Relaxed structures: P4/nmm AgLaOS(001) on I-42d AgGaS2(101)

4 cells of AgLaOS(001) on 2 of AgGaS2(101), with [110] along [010]; the film is strained by +3.0% and +0.1% in the plane and −1.7% along its normal. The learned potential PET-MAD placed the film on the substrate, for up to three pairs of terminations. DFT then relaxed up to 6 Å on each side of the interface, with the rest of the substrate held and the rest of the film rigid, and the same atoms of each slab alone.

The interface (36 Ag, 20 Ga, 16 La, 16 O and 56 S atoms), relaxed in r2SCAN+rVV10:
144
Lattice="5.7346 0 0 0 11.8003 0 0 0 56" pbc="T T F"
S 4.384 3.413 6.994
S 1.516 9.313 6.994
S 1.589 1.16 7.79
S 4.456 7.06 7.79
Ga 5.394 5.062 8.005
Ga 2.527 10.963 8.005
Ga 2.873 2.864 8.559
Ga 0.005 8.764 8.559
S 1.555 4.713 9.12
S 4.422 10.613 9.12
Ag 0.126 0.816 9.829
Ag 2.994 6.716 9.829
S 4.058 2.475 10.499
S 1.191 8.375 10.499
Ag 5.728 4.291 11.092
Ag 2.861 10.191 11.092
S 1.434 0.329 11.947
S 4.301 6.229 11.947
Ga 2.867 2.046 12.383
Ga 0 7.947 12.383
S 1.651 3.87 13.01
S 4.518 9.77 13.01
Ga 2.867 5.693 13.636
Ga 0 11.593 13.636
S 4.301 1.511 14.073
S 1.434 7.411 14.073
Ag 0 3.44 14.889
Ag 2.867 9.34 14.889
S 4.084 5.263 15.516
S 1.216 11.163 15.516
Ag 2.867 1.186 16.142
Ag 0 7.087 16.142
S 1.434 3.115 16.958
S 4.301 9.015 16.958
Ga 2.867 4.833 17.395
Ga 0 10.733 17.395
S 4.518 0.756 18.022
S 1.651 6.657 18.022
Ga 0 2.58 18.648
Ga 2.867 8.48 18.648
S 4.301 4.298 19.085
S 1.434 10.198 19.085
Ag 2.867 0.326 19.901
Ag 0 6.227 19.901
S 1.216 2.15 20.527
S 4.084 8.05 20.527
Ag 2.867 3.973 21.154
Ag 0 9.873 21.154
S 4.301 0.002 21.97
S 1.434 5.902 21.97
Ga 0 1.72 22.407
Ga 2.867 7.62 22.407
S 4.518 3.543 23.033
S 1.651 9.443 23.033
Ga 0 5.367 23.66
Ga 2.867 11.267 23.66
S 1.434 1.184 24.097
S 4.301 7.085 24.097
Ag 2.867 3.113 24.913
Ag 0 9.014 24.913
S 1.216 4.937 25.539
S 4.084 10.837 25.539
Ag 0.17 0.682 26.234
Ag 2.974 6.664 26.215
S 4.428 2.699 26.772
S 1.483 8.618 26.927
Ga 0.008 4.443 27.414
Ga 2.924 10.304 27.448
S 4.52 6.212 28.147
S 1.745 0.326 28.151
Ga 3.003 2.225 28.451
Ga 0.13 8.02 28.658
S 1.548 3.874 29.028
S 4.369 9.72 29.15
Ag 0.02 11.749 29.971
Ag 2.881 5.801 30.137
S 4.365 2.063 30.219
S 1.14 7.572 30.58
Ag 1.177 3.24 31.455
Ag 3.02 0.763 31.644
Ag 4.231 9.8 31.7
Ag 1.431 9.716 31.835
Ag 4.037 3.854 31.913
Ag 4.836 6.763 31.883
S 2.987 5.63 33.178
S 0.042 2.611 33.511
S 2.554 11.216 33.477
S 5.447 8.669 33.593
La 2.709 2.576 35.026
La 5.583 5.491 35.018
La 2.735 8.467 35.038
La 5.582 11.413 35.026
O 1.294 1.099 36.235
O 4.149 1.101 36.197
O 1.315 4.054 36.234
O 4.164 4.051 36.219
O 1.296 6.977 36.187
O 4.16 6.979 36.232
O 1.283 9.95 36.25
O 4.138 9.955 36.274
La 5.59 2.57 37.436
La 2.723 5.52 37.436
La 5.59 8.47 37.436
La 2.723 11.42 37.436
S 2.724 2.576 38.955
S 5.591 5.526 38.955
S 2.724 8.476 38.955
S 5.591 11.426 38.955
Ag 1.288 1.096 40.66
Ag 4.158 1.096 40.662
Ag 1.29 4.046 40.662
Ag 4.156 4.046 40.66
Ag 1.288 6.996 40.66
Ag 4.158 6.996 40.662
Ag 1.29 9.946 40.662
Ag 4.156 9.946 40.66
S 5.591 2.575 42.369
S 2.724 5.525 42.369
S 5.591 8.475 42.369
S 2.724 11.425 42.369
La 2.722 2.572 43.893
La 5.589 5.522 43.893
La 2.722 8.472 43.893
La 5.589 11.422 43.893
O 1.288 1.099 45.118
O 4.155 1.098 45.09
O 1.287 4.048 45.09
O 4.156 4.049 45.118
O 1.288 6.999 45.118
O 4.155 6.998 45.09
O 1.287 9.948 45.09
O 4.156 9.949 45.118
La 5.59 2.57 46.276
La 2.723 5.52 46.276
La 5.59 8.47 46.276
La 2.723 11.42 46.276
S 2.722 2.586 47.922
S 5.59 5.536 47.922
S 2.722 8.486 47.922
S 5.59 11.436 47.922
Ag 1.29 1.109 49.063
Ag 4.158 4.059 49.063
Ag 1.29 7.009 49.063
Ag 4.158 9.959 49.063

The strained slab of P4/nmm AgLaOS(001) alone (16 Ag, 16 La, 16 O and 16 S atoms), relaxed in r2SCAN+rVV10:
64
Lattice="5.7346 0 0 0 11.8003 0 0 0 30.24" pbc="T T F"
Ag 4.023 1.236 6.726
Ag 1.446 3.892 6.72
Ag 4.046 7.103 6.736
Ag 1.426 9.826 6.728
S 5.601 2.566 7.865
S 2.73 5.507 7.86
S 5.603 8.468 7.858
S 2.734 11.423 7.862
La 2.737 2.571 9.522
La 5.605 5.519 9.47
La 2.737 8.471 9.518
La 5.604 11.422 9.47
O 1.301 1.094 10.711
O 4.173 1.092 10.685
O 4.172 4.048 10.711
O 1.298 4.05 10.685
O 1.302 6.994 10.709
O 4.174 6.992 10.682
O 4.171 9.948 10.709
O 1.298 9.95 10.683
La 5.603 2.57 11.901
La 2.736 5.521 11.901
La 5.603 8.471 11.901
La 2.736 11.421 11.901
S 2.737 2.576 13.42
S 5.604 5.527 13.42
S 2.737 8.476 13.42
S 5.604 11.427 13.42
Ag 1.301 1.096 15.125
Ag 4.17 1.096 15.127
Ag 1.303 4.046 15.127
Ag 4.169 4.046 15.125
Ag 1.301 6.996 15.125
Ag 4.17 6.997 15.127
Ag 1.303 9.947 15.127
Ag 4.169 9.946 15.125
S 5.604 2.575 16.834
S 2.737 5.525 16.834
S 5.604 8.475 16.834
S 2.737 11.425 16.834
La 2.735 2.572 18.358
La 5.602 5.522 18.358
La 2.735 8.473 18.358
La 5.602 11.422 18.358
O 1.301 1.1 19.584
O 4.167 1.098 19.555
O 1.3 4.048 19.555
O 4.168 4.05 19.584
O 1.301 7 19.584
O 4.167 6.998 19.555
O 1.3 9.948 19.555
O 4.168 9.95 19.584
La 5.603 2.571 20.742
La 2.735 5.521 20.742
La 5.603 8.471 20.742
La 2.735 11.421 20.742
S 2.735 2.587 22.388
S 5.602 5.537 22.388
S 2.735 8.487 22.388
S 5.602 11.437 22.388
Ag 1.303 1.11 23.528
Ag 4.17 4.06 23.528
Ag 1.303 7.01 23.528
Ag 4.17 9.96 23.528

The interface (36 Ag, 20 Ga, 16 La, 16 O and 56 S atoms), relaxed in r2SCAN+rVV10:
144
Lattice="5.7346 0 0 0 11.8003 0 0 0 56" pbc="T T F"
S 0.87 5.686 6.76
S 3.737 11.586 6.76
Ag 2.686 4.28 7.22
Ag 5.554 10.181 7.22
Ag 5.454 1.109 8.004
Ag 2.586 7.009 8.004
S 4.417 3.369 8.534
S 1.55 9.27 8.534
Ga 0.081 5.209 8.797
Ga 2.948 11.109 8.797
S 1.679 1.091 9.524
S 4.546 6.991 9.524
Ga 2.863 2.936 10.177
Ga 5.731 8.836 10.177
S 1.426 4.65 10.594
S 4.293 10.55 10.594
Ag 0.019 0.664 11.399
Ag 2.886 6.564 11.399
S 4.084 2.476 12.041
S 1.216 8.376 12.041
Ag 0 4.3 12.668
Ag 2.867 10.2 12.668
S 1.434 0.329 13.484
S 4.301 6.229 13.484
Ga 2.867 2.046 13.921
Ga 0 7.947 13.921
S 1.651 3.87 14.547
S 4.518 9.77 14.547
Ga 2.867 5.693 15.174
Ga 0 11.593 15.174
S 4.301 1.511 15.611
S 1.434 7.411 15.611
Ag 0 3.44 16.427
Ag 2.867 9.34 16.427
S 4.084 5.263 17.053
S 1.216 11.163 17.053
Ag 2.867 1.186 17.68
Ag 0 7.087 17.68
S 1.434 3.115 18.496
S 4.301 9.015 18.496
Ga 2.867 4.833 18.933
Ga 0 10.733 18.933
S 4.518 0.756 19.559
S 1.651 6.657 19.559
Ga 0 2.58 20.186
Ga 2.867 8.48 20.186
S 4.301 4.298 20.622
S 1.434 10.198 20.622
Ag 2.867 0.326 21.439
Ag 0 6.227 21.439
S 1.216 2.15 22.065
S 4.084 8.05 22.065
Ag 2.867 3.973 22.692
Ag 0 9.873 22.692
S 4.301 0.002 23.508
S 1.434 5.902 23.508
Ga 0 1.72 23.945
Ga 2.867 7.62 23.945
S 4.518 3.543 24.571
S 1.651 9.443 24.571
Ga 0 5.367 25.198
Ga 2.867 11.267 25.198
S 1.456 1.197 25.637
S 4.314 7.095 25.64
Ag 2.938 3.1 26.539
Ag 0.085 8.981 26.55
S 1.233 4.926 27.034
S 4.066 10.793 27.068
Ag 2.882 6.759 27.715
Ag 0.217 0.529 27.752
S 4.537 2.614 28.451
S 1.446 8.624 28.643
Ga 5.72 4.548 28.917
Ga 2.896 10.354 28.972
Ga 2.61 2.306 29.497
S 4.519 6.317 29.617
S 1.673 0.329 29.809
S 1.696 4.124 30.349
Ga 0.087 8.083 30.46
S 4.351 9.861 30.623
Ag 4.054 5.589 31.914
Ag 2.548 8.905 32.206
Ag 4.922 11.658 32.292
S 0.621 7.47 32.537
Ag 1.684 2.992 32.566
S 0.351 1.399 33.76
S 3.312 4.458 33.845
S 3.323 10.402 34.006
La 3.282 1.437 35.29
La 0.382 4.365 35.316
La 3.275 7.393 35.31
La 0.429 10.382 35.293
O 1.84 2.953 36.492
O 4.703 2.954 36.538
O 1.819 5.923 36.453
O 4.717 5.918 36.459
O 1.826 8.813 36.472
O 4.738 8.808 36.483
O 1.842 0.004 36.566
O 4.723 0.003 36.552
La 0.409 1.471 37.707
La 3.276 4.421 37.707
La 0.409 7.371 37.707
La 3.276 10.321 37.707
S 3.277 1.477 39.226
S 0.41 4.427 39.226
S 3.277 7.377 39.226
S 0.41 10.327 39.226
Ag 1.844 2.947 40.934
Ag 4.709 2.947 40.932
Ag 1.842 5.897 40.932
Ag 4.711 5.897 40.934
Ag 1.844 8.847 40.934
Ag 4.709 8.847 40.932
Ag 1.842 11.797 40.932
Ag 4.711 11.797 40.934
S 0.41 1.476 42.641
S 3.277 4.426 42.641
S 0.41 7.376 42.641
S 3.277 10.326 42.641
La 3.275 1.473 44.164
La 0.408 4.423 44.164
La 3.275 7.373 44.164
La 0.408 10.323 44.164
O 1.841 0 45.39
O 1.841 2.949 45.362
O 4.709 2.95 45.39
O 1.841 5.9 45.39
O 4.708 5.899 45.362
O 1.841 8.849 45.362
O 4.709 8.85 45.39
O 4.708 11.799 45.362
La 0.408 1.471 46.548
La 3.276 4.421 46.548
La 0.408 7.371 46.548
La 3.276 10.321 46.548
S 3.275 1.487 48.194
S 0.408 4.437 48.194
S 3.275 7.387 48.194
S 0.408 10.337 48.194
Ag 1.843 0.01 49.335
Ag 4.711 2.96 49.335
Ag 1.843 5.91 49.335
Ag 4.711 8.86 49.335
